Relaxed surfaces of TmCrO3 (Pnma)

Miller indices refer to the conventional cell with roughly a = 5.5 Å, b = 7.5 Å, c = 5.2 Å. A slab's termination, or an adsorbate's site, needn't be the most stable one. Unless it was free, the lattice is the bulk crystal's, which may come from another functional.

A (100) slab with H added as an adsorbate (8 Cr, 1 H, 24 O and 8 Tm atoms, net moment 1 μB), relaxed in r2SCAN+U with the first 12 atoms held:
41
Lattice="5.169 0 0 0 7.476 0 0 0 25.7067" pbc="T T F"
O 0.798 3.893 6.614
O 0.799 7.321 6.616
O 3.098 5.607 7.19
Tm 0.112 1.869 7.256
Cr 2.456 3.835 7.538
Cr 2.457 7.379 7.539
O 2.174 1.869 7.632
Tm 0.016 5.606 7.721
O 4.154 0.44 8.578
O 4.153 3.3 8.576
O 1.656 4.163 9.21
O 1.658 7.059 9.214
Tm 2.769 1.866 9.825
O 4.584 5.609 9.944
Cr 0.013 3.756 10.201
Cr 0.013 7.458 10.218
O 0.627 1.868 10.376
Tm 2.523 5.604 10.668
O 3.605 0.455 11.341
O 3.599 3.305 11.306
O 1.022 4.147 11.883
O 1.025 7.023 11.903
Tm 5.1 1.902 12.534
O 3.231 5.616 12.796
Cr 2.595 0.021 13.025
Cr 2.625 3.715 13.002
O 1.968 1.868 13.319
Tm 0.192 5.544 13.358
O 4.224 3.282 13.998
O 4.227 0.522 14.058
O 1.64 4.184 14.661
O 1.574 7 14.654
Tm 2.805 1.975 15.447
O 4.69 5.654 15.484
Cr 5.067 0.022 15.651
Cr 0.034 3.801 15.843
Tm 2.683 5.579 16.041
O 0.63 1.847 16.273
O 3.457 0.197 16.625
O 3.445 3.613 16.695
H 0.463 1.851 17.225

A (100) slab with H added as an adsorbate (8 Cr, 1 H, 24 O and 8 Tm atoms, net moment 1 μB), relaxed in r2SCAN+U with the first 12 atoms held:
41
Lattice="5.169 0 0 0 7.476 0 0 0 25.7067" pbc="T T F"
O 0.798 3.893 6.614
O 0.799 7.321 6.616
O 3.098 5.607 7.19
Tm 0.112 1.869 7.256
Cr 2.456 3.835 7.538
Cr 2.457 7.379 7.539
O 2.174 1.869 7.632
Tm 0.016 5.606 7.721
O 4.154 0.44 8.578
O 4.153 3.3 8.576
O 1.656 4.163 9.21
O 1.658 7.059 9.214
Tm 2.769 1.866 9.835
O 4.588 5.609 9.946
Cr 0.012 3.751 10.208
Cr 0.015 7.465 10.211
O 0.629 1.871 10.405
Tm 2.527 5.605 10.657
O 3.615 0.443 11.342
O 3.606 3.294 11.325
O 1.022 4.186 11.865
O 1.04 7.036 11.871
Tm 5.09 1.865 12.583
O 3.215 5.605 12.801
Cr 2.599 0.011 13.022
Cr 2.591 3.718 13.003
O 1.99 1.861 13.3
Tm 0.182 5.615 13.283
O 4.246 0.381 14.04
O 4.19 3.276 14.023
O 1.52 4.268 14.577
O 1.519 6.968 14.61
Tm 2.704 1.902 15.51
Cr 5.134 0.116 15.73
Cr 5.075 3.82 15.688
O 0.621 1.829 16.021
Tm 2.532 5.591 16.05
O 3.461 0.052 16.559
O 3.369 3.688 16.59
O 0.514 5.603 16.878
H 0.157 5.573 17.771

A (100) slab with H added as an adsorbate (8 Cr, 1 H, 24 O and 8 Tm atoms, net moment 1 μB), relaxed in r2SCAN+U with the first 12 atoms held:
41
Lattice="5.169 0 0 0 7.476 0 0 0 25.7067" pbc="T T F"
O 0.798 3.893 6.614
O 0.799 7.321 6.616
O 3.098 5.607 7.19
Tm 0.112 1.869 7.256
Cr 2.456 3.835 7.538
Cr 2.457 7.379 7.539
O 2.174 1.869 7.632
Tm 0.016 5.606 7.721
O 4.154 0.44 8.578
O 4.153 3.3 8.576
O 1.656 4.163 9.21
O 1.658 7.059 9.214
Tm 2.765 1.871 9.824
O 4.58 5.604 9.939
Cr 0.013 3.76 10.223
Cr 0.013 7.456 10.201
O 0.624 1.874 10.388
Tm 2.518 5.607 10.667
O 3.598 0.424 11.286
O 3.605 3.29 11.334
O 1.014 4.203 11.923
O 1.017 7.049 11.879
Tm 5.095 1.84 12.55
O 3.235 5.598 12.81
Cr 2.633 0.019 12.961
Cr 2.606 3.721 13.008
O 1.997 1.868 13.235
Tm 0.181 5.694 13.406
O 4.228 0.41 13.966
O 4.21 3.246 14.081
O 1.635 4.189 14.681
O 1.663 7.07 14.653
Tm 2.719 1.709 15.382
Cr 0.037 3.611 15.629
O 4.776 5.546 15.581
Cr 0.075 0.025 15.902
Tm 2.738 5.742 15.982
O 0.682 1.917 16.097
O 3.429 0.154 16.696
O 3.472 3.472 16.746
H 3.648 3.075 17.606

A (100) slab with H added as an adsorbate (8 Cr, 1 H, 24 O and 8 Tm atoms, net moment 1 μB), relaxed in r2SCAN+U with the first 12 atoms held:
41
Lattice="5.169 0 0 0 7.476 0 0 0 25.7067" pbc="T T F"
O 0.798 3.893 6.614
O 0.799 7.321 6.616
O 3.098 5.607 7.19
Tm 0.112 1.869 7.256
Cr 2.456 3.835 7.538
Cr 2.457 7.379 7.539
O 2.174 1.869 7.632
Tm 0.016 5.606 7.721
O 4.154 0.44 8.578
O 4.153 3.3 8.576
O 1.656 4.163 9.21
O 1.658 7.059 9.214
Tm 2.763 1.87 9.823
O 4.583 5.611 9.941
Cr 0.01 3.761 10.209
Cr 0.015 7.459 10.215
O 0.621 1.872 10.387
Tm 2.52 5.598 10.664
O 3.607 0.449 11.318
O 3.591 3.316 11.301
O 1.004 4.168 11.905
O 1.024 7.013 11.896
Tm 5.092 1.909 12.551
O 3.23 5.615 12.811
Cr 2.608 0.019 12.971
Cr 2.627 3.725 12.996
O 1.996 1.869 13.233
Tm 0.18 5.581 13.4
O 4.246 0.434 14.009
O 4.202 3.286 14.024
O 1.61 7.065 14.638
O 1.681 4.191 14.688
Tm 2.681 1.874 15.372
O 4.763 5.65 15.578
Cr 5.101 0.14 15.674
Cr 0.109 3.727 15.839
Tm 2.715 5.72 15.953
O 0.646 1.852 16.07
O 3.431 0.232 16.608
O 3.441 3.571 16.812
H 3.519 3.236 17.709

A (100) slab (8 Cr, 24 O and 8 Tm atoms), relaxed in r2SCAN+U with the first 12 atoms held:
40
Lattice="5.169 0 0 0 7.476 0 0 0 25.7067" pbc="T T F"
O 0.798 3.893 6.614
O 0.799 7.321 6.616
O 3.098 5.607 7.19
Tm 0.112 1.869 7.256
Cr 2.456 3.835 7.538
Cr 2.457 7.379 7.539
O 2.174 1.869 7.632
Tm 0.016 5.606 7.721
O 4.154 0.44 8.578
O 4.153 3.3 8.576
O 1.656 4.163 9.21
O 1.658 7.059 9.214
Tm 2.766 1.869 9.825
O 4.583 5.608 9.944
Cr 0.011 3.759 10.21
Cr 0.012 7.457 10.21
O 0.622 1.871 10.385
Tm 2.522 5.609 10.669
O 3.602 0.438 11.318
O 3.601 3.301 11.318
O 1.017 4.177 11.889
O 1.017 7.039 11.89
Tm 5.106 1.87 12.539
O 3.206 5.608 12.822
Cr 2.596 0.021 12.998
Cr 2.596 3.72 12.998
O 1.999 1.87 13.263
Tm 0.182 5.608 13.384
O 4.241 0.421 13.995
O 4.24 3.317 13.996
O 1.569 4.178 14.631
O 1.568 7.037 14.63
Tm 2.6 1.872 15.486
O 4.757 5.608 15.575
Cr 5.04 0.099 15.67
Cr 5.039 3.643 15.67
O 0.513 1.871 16.017
Tm 2.695 5.609 15.953
O 3.382 0.158 16.592
O 3.382 3.584 16.594
